Relaxed point defects in AsPO5 (P212121)

Each is one defect in a periodic cell, named by the atoms that it adds and removes. Nearby atoms may have rearranged, and its site needn't be the most stable one. Unless it was free, the lattice is the bulk crystal's, which may come from another functional.

As in place of one O atom (As17O79P16, charge -2, atomic moments summing to 0.6 μB), loosely relaxed in r2SCAN:
112
Lattice="0 8.1826 -8.4712 0 8.1826 8.4712 9.0967 8.1826 0" pbc="T T T"
P 7.32 16.235 -6.727
O 3.197 12.195 -6.585
O 8.313 17.385 -6.5
O 1.288 10.735 -6.288
O 7.845 14.835 -6.339
O 5.407 13.269 -6.242
O 1.43 8.144 -5.961
P 1.825 12.139 -5.868
P 6.355 12.13 -5.876
As 0.484 9.516 -5.186
As 5.041 9.51 -5.129
O 8.663 19.056 -4.51
O 4.137 10.818 -4.404
O 6.558 12.234 -4.358
O 2.049 12.186 -4.327
O 8.673 16.431 -4.22
O 4.347 8.169 -4.068
O 1.816 9.575 -4.002
O 6.388 17.832 -3.983
As 2.747 10.885 -3.288
As 7.33 19.179 -3.337
As 7.299 10.925 -3.241
P 8.499 16.488 -2.679
P 4.054 8.231 -2.54
P 3.994 16.524 -2.533
O 8.272 20.499 -2.481
O 3.636 12.206 -2.412
O 8.198 12.233 -2.415
O 7.498 15.366 -2.362
O 3.104 7.058 -2.324
O 3.484 9.631 -2.178
O 5.429 13.768 -2.168
O 2.966 15.434 -2.197
O 8.004 17.903 -2.214
O 1.023 5.447 -2.109
O 6.033 19.457 -2.063
O 0.735 8.169 -2.044
O 7.944 9.673 -2.015
O 1.417 11.249 -2.012
O 5.933 11.232 -2.037
O 1.009 13.829 -2.029
O 5.295 16.328 -1.771
P 0.469 4.079 -1.692
O 5.354 8.13 -1.732
P 0.483 12.42 -1.68
P 4.973 12.369 -1.694
As 1.83 6.703 -0.973
As 6.235 14.971 -1.032
As 1.744 15.077 -0.85
As 6.304 6.813 -0.838
O 7.157 13.676 -0.371
O 0.244 3.864 -0.216
O 2.794 5.349 -0.204
O 0.238 12.281 -0.154
O 4.767 12.282 -0.169
O 2.674 13.725 -0.216
O 4.885 20.375 -0.134
O 7.241 21.835 -0.139
O 3.134 8.308 -0.022
O 6.931 16.284 -0.011
O 7.021 8.149 0.237
O 4.922 14.912 0.202
O 2.537 16.353 0.234
O 5.023 6.65 0.311
O 0.406 14.916 0.307
As 0.557 9.147 0.418
As 8.634 13.64 0.8
As 4.044 13.601 0.935
As 4.074 5.307 0.969
As 8.596 21.761 0.991
P 3.035 8.059 1.45
P 7.185 16.308 1.518
O 8.091 17.567 1.529
O 1.504 8.134 1.732
O 7.663 12.349 1.741
O 3.136 12.314 1.777
P 2.76 16.238 1.757
O 7.699 20.421 1.856
O 3.42 6.683 2.046
O 3.767 9.216 2.148
O 3.327 14.852 2.117
O 7.82 15.059 2.051
O 3.684 17.402 2.109
O 5.838 10.765 2.17
O 1.265 10.85 2.174
O 0.839 13.345 2.236
O 5.373 13.299 2.186
O 5.775 18.948 2.193
O 0.933 5.102 2.32
O 5.918 16.468 2.36
O 6.024 8.184 2.55
P 6.367 12.179 2.514
P 1.804 12.182 2.555
As 5.063 9.532 3.348
As 0.471 9.402 3.534
O 4.175 10.894 4.025
O 2.08 12.304 4.078
O 6.591 12.301 4.05
O 8.675 18.998 4.17
O 4.28 8.219 4.429
O 1.964 9.593 4.488
O 6.421 17.767 4.467
O 8.857 16.211 4.718
As 2.806 10.972 5.158
O 3.726 12.283 6.045
P 8.55 16.472 6.156
O 3.57 9.757 6.355
O 1.449 11.158 6.353
O 5.587 13.772 6.455
O 7.615 15.299 6.483
P 5.052 12.372 6.811
O 0.756 8.276 6.982

As in place of one P atom (As17O80P15, charge -2), loosely relaxed in r2SCAN:
112
Lattice="0 8.1826 -8.4712 0 8.1826 8.4712 9.0967 8.1826 0" pbc="T T T"
O 2.964 12.107 -7.03
P 7.296 16.124 -6.644
O 1.305 10.534 -6.39
O 8.363 17.16 -6.359
O 5.157 13.013 -6.308
O 7.682 14.685 -6.307
P 1.74 11.986 -6.107
P 6.251 11.993 -6.004
O 1.519 8.029 -5.801
As 0.564 9.403 -5.109
O 8.686 18.967 -4.677
O 4.112 10.778 -4.587
O 2.08 12.236 -4.635
O 6.54 12.233 -4.502
O 1.878 9.623 -3.958
O 6.43 17.868 -3.978
O 4.359 8.159 -3.904
O 6.369 9.643 -3.853
O 4.353 16.431 -3.91
O 8.888 16.39 -3.925
As 7.379 19.293 -3.512
As 2.809 11.038 -3.399
As 7.347 11.038 -3.365
O 8.277 20.731 -3.083
O 3.873 12.445 -2.791
O 8.353 12.44 -2.725
P 4.07 8.422 -2.398
P 4.016 16.695 -2.416
P 8.578 16.677 -2.437
O 3.651 9.874 -2.166
O 1.65 11.429 -2.177
O 8.151 18.139 -2.22
O 6.102 19.634 -2.177
O 0.951 5.84 -2.11
O 2.968 7.395 -2.12
O 8.093 9.91 -2.117
O 6.135 11.505 -2.08
O 5.522 14.022 -2.105
O 0.933 14.135 -2.124
O 7.514 15.635 -2.104
O 2.954 15.662 -2.112
P 0.51 4.38 -1.858
P 5.054 12.567 -1.846
As 0.298 12.483 -1.688
O 5.292 8.241 -1.501
O 0.724 8.362 -1.538
O 5.272 16.566 -1.53
As 1.711 6.97 -0.864
As 1.665 15.128 -0.857
As 6.358 6.863 -0.806
As 6.238 15.169 -0.848
O 0.199 4.14 -0.359
O 2.712 5.59 -0.378
O 4.711 12.315 -0.359
O 2.717 13.781 -0.419
O 7.236 13.782 -0.373
O 7.433 21.898 -0.271
O 0.419 6.714 0.331
O 7.033 8.147 0.318
O 2.463 8.16 0.319
O 4.945 14.908 0.321
O 2.492 16.364 0.301
O 7.013 16.353 0.341
O 5.048 6.633 0.384
O 0.493 14.907 0.484
O 0.728 12.228 0.734
As 3.984 5.299 0.828
As 3.932 13.512 0.818
As 8.526 13.508 0.81
As 8.672 21.708 1.143
O 7.531 12.104 1.445
O 2.976 12.222 1.623
O 7.492 20.34 1.626
P 2.753 7.911 1.823
P 2.774 16.115 1.791
P 7.325 16.091 1.836
O 5.788 10.55 2.034
O 5.256 13.094 2.001
O 0.677 4.863 2.068
O 3.221 6.458 2.062
O 3.791 8.975 2.13
O 7.778 14.632 2.074
O 3.236 14.676 2.069
O 3.831 17.161 2.132
O 1.293 10.539 2.224
O 8.373 17.138 2.164
O 5.842 18.711 2.179
P 6.257 11.995 2.299
P 1.534 12.119 2.278
O 1.515 8.014 2.716
O 6.024 8.072 2.67
O 0.55 13.325 2.688
O 6.077 16.191 2.722
As 0.562 9.436 3.423
As 5.076 9.444 3.367
As 5.084 17.572 3.414
O 6.517 12.219 3.788
O 4.131 10.825 3.853
O 2.034 12.219 3.886
O 8.628 18.97 3.918
O 1.845 9.645 4.624
O 8.9 16.407 4.603
As 2.798 11.099 4.992
O 3.826 12.465 5.734
P 8.581 16.646 6.096
O 3.6 9.976 6.287
O 1.573 11.517 6.332
O 5.6 13.946 6.411
O 7.536 15.566 6.37
P 5.067 12.508 6.628
O 0.686 8.401 7.041
O 4.755 12.275 8.131

P in place of one O atom (As16O79P17, charge +1), loosely relaxed in r2SCAN:
112
Lattice="0 8.1826 -8.4712 0 8.1826 8.4712 9.0967 8.1826 0" pbc="T T T"
O 3.195 12.124 -6.734
P 7.335 16.134 -6.661
O 7.832 14.705 -6.351
O 1.346 10.617 -6.309
O 5.396 13.213 -6.339
O 8.339 17.24 -6.34
P 6.352 12.044 -6.018
P 1.836 12.054 -5.974
O 1.465 8.055 -5.804
As 0.558 9.481 -5.112
O 4.16 10.824 -4.459
O 2.082 12.225 -4.453
O 6.606 12.231 -4.516
O 8.723 19.049 -4.535
O 4.345 8.216 -3.973
O 6.41 9.616 -3.977
O 6.479 17.854 -3.975
O 1.876 9.624 -3.922
O 4.372 16.399 -3.938
O 8.892 16.458 -3.889
As 7.306 10.984 -3.36
As 7.355 19.302 -3.428
As 2.795 11.01 -3.332
O 8.308 20.646 -2.657
O 8.253 12.337 -2.648
O 3.719 12.369 -2.577
P 4.086 8.397 -2.481
P 8.472 16.749 -2.455
P 4.053 16.59 -2.438
O 1.041 5.495 -2.272
O 3.109 7.19 -2.272
O 6.039 19.61 -2.2
O 3.499 9.764 -2.103
O 8.031 9.815 -2.109
O 1.472 11.395 -2.1
O 6.005 11.397 -2.13
O 1.003 13.952 -2.095
O 5.476 13.956 -2.129
O 3.028 15.514 -2.105
O 7.983 18.155 -2.142
O 7.626 15.57 -2.035
P 0.441 4.077 -1.826
P 0.489 12.529 -1.801
P 5.024 12.517 -1.784
O 5.317 8.278 -1.59
O 5.339 16.498 -1.593
O 0.696 8.634 -1.545
As 1.994 6.419 -1.168
As 6.283 6.904 -0.851
As 1.726 15.119 -0.852
As 6.212 15.1 -0.837
O 0.198 3.931 -0.361
O 2.728 5.21 -0.266
O 0.186 12.312 -0.297
O 4.749 12.317 -0.277
O 2.641 13.726 -0.277
O 7.102 13.719 -0.324
O 4.876 20.434 -0.262
O 7.186 21.896 -0.243
P 0.813 8.026 -0.044
O 4.847 6.705 0.221
O 7.005 8.139 0.309
O 0.377 14.916 0.294
O 4.868 14.95 0.295
O 2.454 16.346 0.308
O 7.031 16.327 0.324
O 2.36 8.444 0.416
As 8.566 13.608 0.814
As 4.107 5.255 0.914
As 3.982 13.535 0.872
As 8.562 21.713 0.88
O 3.037 12.132 1.589
O 7.62 12.219 1.583
O 7.626 20.318 1.613
P 2.743 16.136 1.813
P 2.783 7.999 1.908
P 7.266 16.146 1.856
O 3.23 6.548 1.998
O 1.243 10.591 2.138
O 5.851 10.634 2.13
O 0.757 13.127 2.123
O 5.284 13.153 2.1
O 3.238 14.705 2.117
O 3.727 17.261 2.138
O 5.777 18.838 2.124
O 0.894 4.966 2.153
O 3.812 9.062 2.179
O 7.775 14.772 2.215
O 8.262 17.28 2.191
P 1.763 12.02 2.435
P 6.335 12.081 2.394
O 6.049 8.065 2.647
O 5.942 16.288 2.606
O 1.456 8.021 2.671
As 5.046 17.651 3.347
As 0.502 9.435 3.416
As 5.142 9.464 3.389
O 2.069 12.212 3.939
O 6.608 12.307 3.909
O 4.198 10.844 3.962
O 8.707 18.996 4.01
O 1.936 9.581 4.45
O 8.868 16.386 4.561
As 2.829 10.972 5.075
O 3.717 12.377 5.905
P 8.572 16.584 6.063
O 3.572 9.841 6.326
O 1.474 11.215 6.267
O 5.525 13.927 6.38
O 7.57 15.471 6.381
P 5.047 12.49 6.681
O 0.76 8.312 6.895

P in place of one O atom (As16O79P17, charge +3), loosely relaxed in r2SCAN:
112
Lattice="0 8.1826 -8.4712 0 8.1826 8.4712 9.0967 8.1826 0" pbc="T T T"
O 3.049 12.182 -6.894
P 7.326 16.098 -6.637
O 5.32 13.145 -6.415
O 7.826 14.667 -6.363
O 1.237 10.723 -6.294
O 8.323 17.2 -6.262
P 6.332 12.043 -6.085
P 1.881 12.057 -5.935
O 1.503 8.083 -5.829
O 6.032 16.175 -5.793
As 0.55 9.415 -5.05
O 6.579 12.273 -4.579
O 4.139 10.829 -4.525
O 2.132 12.25 -4.451
O 8.739 18.982 -4.464
O 4.388 8.219 -3.968
O 6.428 9.668 -3.984
O 1.912 9.618 -3.93
O 4.352 16.377 -3.888
O 6.481 17.778 -3.912
O 8.978 16.348 -3.835
As 7.328 11.076 -3.426
As 2.82 11.003 -3.325
As 7.384 19.187 -3.34
O 8.333 12.48 -2.773
O 3.73 12.386 -2.64
O 8.317 20.582 -2.645
P 4.117 8.446 -2.476
P 4.001 16.646 -2.403
P 8.557 16.574 -2.378
O 3.043 7.333 -2.221
O 8.094 9.931 -2.178
O 6.073 11.51 -2.169
O 5.356 14.037 -2.169
O 3.575 9.841 -2.122
O 1.506 11.398 -2.11
O 0.983 13.956 -2.109
O 7.482 15.507 -2.137
O 2.985 15.559 -2.107
O 8.118 18.011 -2.069
O 6.07 19.604 -2.141
P 0.494 4.29 -1.922
O 0.864 5.801 -1.926
P 0.507 12.517 -1.801
P 5.007 12.556 -1.833
O 5.338 8.319 -1.582
O 5.267 16.577 -1.507
O 0.654 8.206 -1.351
As 1.9 6.986 -0.965
As 6.32 6.946 -0.87
As 1.701 15.141 -0.868
As 6.161 15.129 -0.947
O 7.03 13.565 -0.598
O 0.108 3.811 -0.472
O 2.586 5.548 -0.26
O 0.22 12.315 -0.297
O 4.75 12.328 -0.327
O 2.672 13.763 -0.326
O 7.218 21.918 -0.303
O 4.91 6.741 0.225
O 2.538 8.175 0.264
O 7.03 8.154 0.331
O 0.384 14.935 0.294
O 4.988 14.914 0.338
O 7.221 16.104 0.304
O 2.482 16.352 0.292
As 8.19 13.041 0.486
As 4.069 5.332 0.827
As 3.98 13.532 0.832
As 8.566 21.711 0.849
O 7.499 11.86 1.526
O 3.066 12.141 1.541
P 0.436 6.406 1.561
O 7.606 20.319 1.551
P 2.839 7.928 1.773
P 2.779 16.136 1.79
P 7.369 16.267 1.823
O 8.356 17.404 2.049
O 3.288 6.491 2.062
O 5.751 10.492 2.147
O 1.32 10.594 2.112
O 0.764 13.124 2.089
O 5.334 13.083 2.062
O 3.273 14.698 2.089
O 3.805 17.227 2.113
O 5.808 18.8 2.096
O 3.754 9.021 2.201
O 0.902 5.137 2.408
P 6.222 11.916 2.449
P 1.792 12.046 2.391
O 8.175 14.978 2.356
O 1.454 7.95 2.562
O 6.078 16.268 2.593
As 5.072 17.661 3.346
As 5.127 9.366 3.439
As 0.522 9.55 3.389
O 4.213 10.797 3.943
O 6.634 12.187 3.898
O 2.108 12.256 3.89
O 8.698 19.095 3.916
O 1.905 9.64 4.473
O 8.871 16.474 4.501
As 2.869 11.047 5.033
O 3.8 12.446 5.76
P 8.586 16.669 6.025
O 1.567 11.474 6.238
O 3.527 9.905 6.32
O 5.572 13.969 6.348
O 7.576 15.568 6.343
P 5.069 12.539 6.618
O 0.757 8.361 6.873
O 4.722 12.31 8.121

P in place of one O atom (As16O79P17, charge +5), loosely relaxed in r2SCAN:
112
Lattice="0 8.1826 -8.4712 0 8.1826 8.4712 9.0967 8.1826 0" pbc="T T T"
O 3.047 12.031 -6.965
P 7.29 16.075 -6.672
O 8.372 17.157 -6.466
O 1.367 10.514 -6.269
O 5.278 12.971 -6.319
O 7.751 14.645 -6.347
P 6.366 11.924 -6.049
O 6.112 16.202 -5.668
O 1.597 8.097 -5.592
As 0.429 9.397 -5.211
O 4.197 10.788 -4.685
O 8.651 19.034 -4.675
O 6.628 12.178 -4.554
O 2.059 12.349 -4.63
O 8.811 16.413 -3.988
O 4.236 8.281 -3.863
O 4.388 16.362 -3.851
O 6.379 9.605 -3.845
O 1.724 9.846 -3.655
O 6.624 17.714 -3.689
As 3.046 11.325 -3.623
As 7.39 11.008 -3.384
As 7.447 19.428 -3.411
P 7.762 16.877 -2.951
O 8.452 20.733 -2.775
O 8.319 12.429 -2.72
O 3.823 12.573 -2.732
P 3.976 8.398 -2.373
P 4.006 16.65 -2.356
O 6.047 11.471 -2.168
O 8.342 18.156 -2.228
O 6.199 19.671 -2.161
O 1 5.776 -2.112
O 2.73 7.489 -2.149
O 8.092 9.904 -2.106
O 1.581 11.515 -2.06
O 1.028 14.032 -2.057
O 5.512 14.046 -2.073
O 7.462 15.686 -2.119
P 1.526 9.825 -2.007
O 3.338 9.891 -2.038
O 2.968 15.596 -2.033
P 0.485 4.319 -1.87
P 5.112 12.593 -1.789
P 0.468 12.675 -1.738
O 5.148 8.288 -1.457
O 5.249 16.56 -1.45
As 1.843 6.666 -0.782
As 6.281 6.896 -0.826
As 6.193 15.168 -0.772
As 1.714 15.205 -0.749
O 0.191 4.103 -0.36
O 2.839 5.365 -0.4
O 7.228 13.777 -0.413
O 0.182 12.292 -0.304
O 4.71 12.317 -0.34
O 2.651 13.775 -0.291
O 4.868 20.396 -0.318
O 7.283 21.906 -0.333
O 0.435 6.719 0.228
O 2.502 8.007 0.281
O 6.937 8.151 0.332
O 4.999 6.636 0.386
O 0.391 14.901 0.397
O 4.931 14.881 0.413
O 7.017 16.323 0.36
O 2.437 16.381 0.434
As 8.493 13.472 0.768
As 4.109 5.204 0.869
As 3.941 13.49 0.881
As 8.541 21.692 0.919
O 2.981 12.077 1.495
O 7.519 12.086 1.479
O 7.592 20.272 1.533
P 2.738 7.783 1.815
P 7.368 16.046 1.844
P 2.805 16.088 1.905
O 0.712 4.853 1.996
O 3.225 6.345 2.064
O 3.791 8.882 2.077
O 1.288 10.513 2.145
O 5.212 12.984 2.106
O 0.711 13.05 2.144
O 7.85 14.592 2.051
O 5.932 18.646 2.139
O 5.917 10.451 2.227
O 3.204 14.627 2.163
O 3.903 17.12 2.168
O 8.39 17.117 2.17
P 1.762 3.824 2.315
P 1.751 11.961 2.414
P 6.285 11.954 2.377
O 1.511 7.951 2.689
O 6.128 16.087 2.767
As 4.958 9.304 3.314
As 0.563 9.373 3.419
As 5.206 17.496 3.359
O 2.136 12.2 3.894
O 6.596 12.252 3.891
O 8.705 18.946 3.931
O 4.253 10.74 3.965
O 1.937 9.596 4.526
O 8.911 16.376 4.617
As 2.828 11.014 5.085
O 3.843 12.376 5.768
P 8.568 16.636 6.102
O 1.53 11.441 6.296
O 3.566 9.918 6.352
O 5.502 13.978 6.398
O 7.482 15.588 6.386
P 5.083 12.508 6.65
O 0.704 8.353 7.017

P in place of one O atom (As16O79P17, charge -1), loosely relaxed in r2SCAN:
112
Lattice="0 8.1826 -8.4712 0 8.1826 8.4712 9.0967 8.1826 0" pbc="T T T"
O 2.983 12.092 -7.05
P 7.331 16.107 -6.665
O 1.29 10.545 -6.396
O 7.806 14.683 -6.389
O 8.364 17.19 -6.366
O 5.143 13.056 -6.265
P 1.762 11.985 -6.129
P 6.221 12.024 -5.93
O 1.514 8.019 -5.836
O 6.08 16.218 -5.771
As 0.554 9.398 -5.129
O 2.136 12.239 -4.661
O 4.152 10.776 -4.597
O 8.703 18.973 -4.623
O 6.466 12.213 -4.408
O 1.901 9.612 -4.004
O 4.353 8.172 -3.921
O 6.393 9.615 -3.855
O 4.354 16.384 -3.911
O 8.903 16.364 -3.949
O 6.424 17.851 -3.929
As 2.84 11.021 -3.468
As 7.403 19.25 -3.442
As 7.343 11.018 -3.336
O 8.384 20.68 -2.921
O 3.848 12.392 -2.734
O 8.346 12.412 -2.674
P 8.588 16.617 -2.458
P 4.035 8.432 -2.427
P 4.043 16.605 -2.412
O 1.571 11.459 -2.343
O 3.567 9.878 -2.186
O 8.135 18.067 -2.216
O 0.97 5.795 -2.101
O 2.98 7.372 -2.126
O 8.128 9.887 -2.108
O 0.963 13.991 -2.12
O 5.537 13.958 -2.087
O 3.002 15.539 -2.108
O 7.547 15.554 -2.117
O 6.162 19.677 -2.138
O 6.12 11.433 -2.032
P 0.5 12.506 -1.921
P 0.514 4.347 -1.818
P 5.057 12.513 -1.809
O 0.742 8.329 -1.567
O 5.267 8.321 -1.524
O 5.309 16.498 -1.548
As 1.722 6.95 -0.861
As 6.267 6.944 -0.829
As 1.703 15.105 -0.849
As 6.274 15.121 -0.849
O 2.701 5.571 -0.361
O 0.212 4.122 -0.317
O 4.719 12.289 -0.315
O 2.688 13.733 -0.338
O 7.237 13.739 -0.33
O 7.24 21.949 -0.336
P 0.174 11.62 -0.113
O 0.414 6.715 0.318
O 2.465 8.163 0.317
O 6.999 8.189 0.32
O 0.429 14.918 0.342
O 4.96 14.891 0.317
O 2.516 16.327 0.293
O 7.04 16.331 0.322
O 4.959 6.707 0.373
As 3.988 5.32 0.845
As 3.982 13.508 0.845
As 8.549 13.506 0.839
As 8.581 21.653 0.871
O 7.565 12.113 1.514
O 3.027 12.163 1.621
P 2.762 7.92 1.82
P 2.792 16.1 1.794
P 7.355 16.106 1.821
O 7.496 20.407 1.801
O 0.712 4.883 2.083
O 3.186 6.459 2.079
O 3.827 8.965 2.131
O 5.819 10.562 2.106
O 5.285 13.091 2.07
O 3.27 14.665 2.092
O 7.82 14.657 2.092
O 3.836 17.158 2.13
O 8.382 17.185 2.142
O 5.843 18.737 2.193
O 1.325 10.612 2.26
O 0.757 13.187 2.329
P 6.301 12.001 2.376
P 1.774 12.084 2.517
O 1.518 8.062 2.703
O 6.096 16.198 2.697
As 0.55 9.446 3.433
As 5.105 9.412 3.385
As 5.117 17.566 3.395
O 4.133 10.781 3.915
O 6.592 12.235 3.871
O 8.648 18.994 3.95
O 2.122 12.262 4.02
O 1.853 9.641 4.627
O 8.884 16.402 4.564
As 2.844 11.021 5.118
O 3.831 12.381 5.818
P 8.585 16.623 6.07
O 3.59 9.87 6.354
O 1.565 11.461 6.378
O 5.501 13.993 6.376
O 7.53 15.573 6.36
P 5.098 12.534 6.665
O 0.754 8.327 6.926
O 4.806 12.31 8.169

P in place of one O atom (As16O79P17, charge -3), loosely relaxed in r2SCAN:
112
Lattice="0 8.1826 -8.4712 0 8.1826 8.4712 9.0967 8.1826 0" pbc="T T T"
O 3.064 12.066 -6.885
P 7.369 16.087 -6.605
O 5.374 13.088 -6.444
O 8.404 17.194 -6.391
O 1.31 10.539 -6.321
O 7.854 14.647 -6.338
P 1.78 11.994 -6.033
P 6.339 11.985 -6.049
O 1.467 7.991 -5.765
O 6.207 16.196 -5.636
As 0.535 9.423 -5.096
As 5.037 9.44 -5.076
O 8.679 19.01 -4.575
O 4.145 10.827 -4.479
O 2.081 12.204 -4.52
O 6.564 12.229 -4.547
O 8.79 16.435 -3.979
O 4.285 8.248 -3.89
O 1.861 9.634 -3.933
O 6.388 9.62 -3.942
O 6.391 17.872 -3.892
As 2.796 11.016 -3.359
As 7.38 11.001 -3.396
As 7.379 19.236 -3.393
O 3.742 12.41 -2.652
O 8.341 20.625 -2.686
O 8.289 12.423 -2.622
P 4.009 16.643 -2.469
P 4.052 8.445 -2.385
P 8.621 16.655 -2.443
O 0.996 5.782 -2.151
O 6.042 11.423 -2.158
O 5.506 13.955 -2.185
O 8.092 18.091 -2.156
O 3.068 7.306 -2.109
O 8.031 9.835 -2.085
O 3.521 9.865 -2.088
O 1.51 11.444 -2.124
O 0.976 13.982 -2.1
O 2.969 15.582 -2.109
O 7.612 15.561 -2.075
O 6.116 19.637 -2.144
P 0.497 4.366 -1.828
O 0.863 8.436 -1.771
P 0.501 12.545 -1.812
P 5.04 12.522 -1.84
O 5.303 16.466 -1.679
O 5.323 8.328 -1.551
As 1.838 6.904 -0.856
As 6.227 15.114 -0.915
As 6.294 6.91 -0.812
As 1.693 15.154 -0.84
O 2.769 5.452 -0.383
O 0.199 4.153 -0.328
O 0.207 12.3 -0.318
O 4.728 12.317 -0.342
O 2.607 13.75 -0.296
O 7.076 13.689 -0.344
O 7.211 21.864 -0.242
O 4.829 14.905 0.192
O 4.974 6.657 0.268
O 2.798 8.19 0.3
O 0.351 14.902 0.292
O 2.441 16.351 0.338
O 6.722 16.352 0.259
O 6.993 8.13 0.389
P 0.372 7.311 0.699
As 4.04 5.243 0.819
As 3.981 13.543 0.827
As 8.47 13.569 0.801
As 8.565 21.672 0.882
O 3.102 12.204 1.567
O 7.593 12.178 1.552
O 7.648 20.26 1.616
P 3.053 7.888 1.799
P 2.736 16.135 1.84
P 7.032 16.169 1.784
O 3.443 6.387 2.032
O 4.18 8.955 1.965
O 1.347 10.694 2.004
O 5.308 13.135 2.075
O 0.799 13.187 2.086
O 3.276 14.72 2.102
O 7.513 14.747 2.127
O 7.818 17.367 2.095
O 5.719 18.795 2.126
O 0.739 4.838 2.172
O 5.93 10.614 2.166
O 3.646 17.297 2.189
P 1.797 12.054 2.391
P 6.334 12.071 2.424
O 5.723 16.179 2.629
O 2.111 8.011 2.917
As 0.545 9.339 3.332
As 5.128 9.44 3.374
O 4.119 10.807 3.855
O 2.094 12.295 3.896
O 6.624 12.295 3.928
O 8.688 19.025 3.997
O 4.314 8.238 4.509
O 1.836 9.708 4.646
O 8.865 16.241 4.695
As 2.802 11.04 5.059
O 3.823 12.416 5.749
P 8.568 16.595 6.108
O 3.626 9.912 6.333
O 1.556 11.492 6.36
O 5.56 13.946 6.377
O 7.564 15.49 6.498
P 5.067 12.512 6.634
O 0.726 8.37 7.017
O 4.795 12.219 8.13

P in place of one O atom (As16O79P17, charge +2, atomic moments summing to 0.8 μB), loosely relaxed in r2SCAN:
112
Lattice="0 8.1826 -8.4712 0 8.1826 8.4712 9.0967 8.1826 0" pbc="T T T"
O 3.148 12.134 -6.79
P 7.327 16.12 -6.645
O 1.297 10.636 -6.34
O 5.378 13.195 -6.331
O 7.836 14.696 -6.343
O 8.325 17.232 -6.314
P 6.357 12.043 -6.016
P 1.813 12.056 -6.014
O 1.475 8.072 -5.808
As 0.549 9.482 -5.109
O 4.156 10.846 -4.492
O 6.608 12.233 -4.513
O 2.06 12.263 -4.504
O 8.718 19.052 -4.529
O 4.357 8.232 -3.994
O 6.402 9.618 -3.973
O 6.48 17.847 -3.973
O 1.887 9.651 -3.95
O 4.362 16.388 -3.919
O 8.922 16.465 -3.854
As 2.796 11.042 -3.361
As 7.303 10.98 -3.361
As 7.35 19.298 -3.419
O 8.3 20.653 -2.663
O 8.243 12.338 -2.618
O 3.727 12.401 -2.602
P 4.109 8.431 -2.501
P 4.042 16.594 -2.419
P 8.468 16.762 -2.433
O 1.053 5.521 -2.333
O 3.112 7.224 -2.324
O 6.033 19.609 -2.202
O 3.511 9.792 -2.13
O 8.032 9.825 -2.106
O 1.476 11.417 -2.132
O 6.002 11.392 -2.133
O 5.526 13.947 -2.108
O 0.997 13.964 -2.097
O 3.028 15.509 -2.09
O 7.978 18.167 -2.129
O 7.611 15.578 -2.043
P 0.448 4.129 -1.84
P 0.484 12.539 -1.81
P 5.025 12.514 -1.789
O 5.317 8.287 -1.592
O 5.333 16.505 -1.579
O 0.659 8.657 -1.47
As 2.045 6.42 -1.241
As 6.288 6.91 -0.843
As 1.719 15.121 -0.849
As 6.221 15.119 -0.848
O 0.245 4.077 -0.337
O 2.744 5.232 -0.296
O 0.189 12.314 -0.306
O 4.76 12.323 -0.28
O 2.646 13.727 -0.281
O 7.214 13.751 -0.348
O 4.881 20.435 -0.259
O 7.182 21.899 -0.235
P 0.831 7.908 -0.058
O 4.845 6.718 0.226
O 7.002 8.14 0.324
O 0.379 14.917 0.303
O 4.917 14.925 0.313
O 2.464 16.344 0.303
O 7.047 16.324 0.311
O 2.309 8.418 0.449
As 4.117 5.26 0.904
As 3.97 13.531 0.871
As 8.488 13.49 0.898
As 8.566 21.71 0.879
O 3.044 12.129 1.6
O 7.576 12.131 1.579
O 7.627 20.319 1.613
P 2.751 16.14 1.808
P 7.286 16.143 1.836
P 2.77 7.973 1.938
O 3.215 6.52 2
O 0.84 4.988 2.094
O 5.807 10.603 2.135
O 0.762 13.115 2.122
O 5.285 13.144 2.096
O 3.247 14.709 2.114
O 3.754 17.257 2.118
O 5.799 18.827 2.12
O 3.802 9.035 2.188
O 1.262 10.576 2.159
O 7.799 14.731 2.161
O 8.322 17.235 2.152
P 1.768 12.014 2.445
P 6.278 12.038 2.418
O 5.989 16.272 2.615
O 1.465 7.998 2.729
O 6.041 8.043 2.665
As 5.055 17.659 3.335
As 0.513 9.434 3.436
As 5.128 9.433 3.411
O 6.596 12.297 3.908
O 4.188 10.823 3.975
O 2.067 12.207 3.954
O 8.693 18.995 3.997
O 1.917 9.586 4.501
O 8.848 16.392 4.562
As 2.829 10.976 5.094
O 3.717 12.383 5.907
P 8.569 16.589 6.07
O 3.564 9.845 6.347
O 1.468 11.242 6.314
O 5.521 13.934 6.387
O 7.569 15.477 6.391
P 5.05 12.495 6.684
O 0.76 8.318 6.897
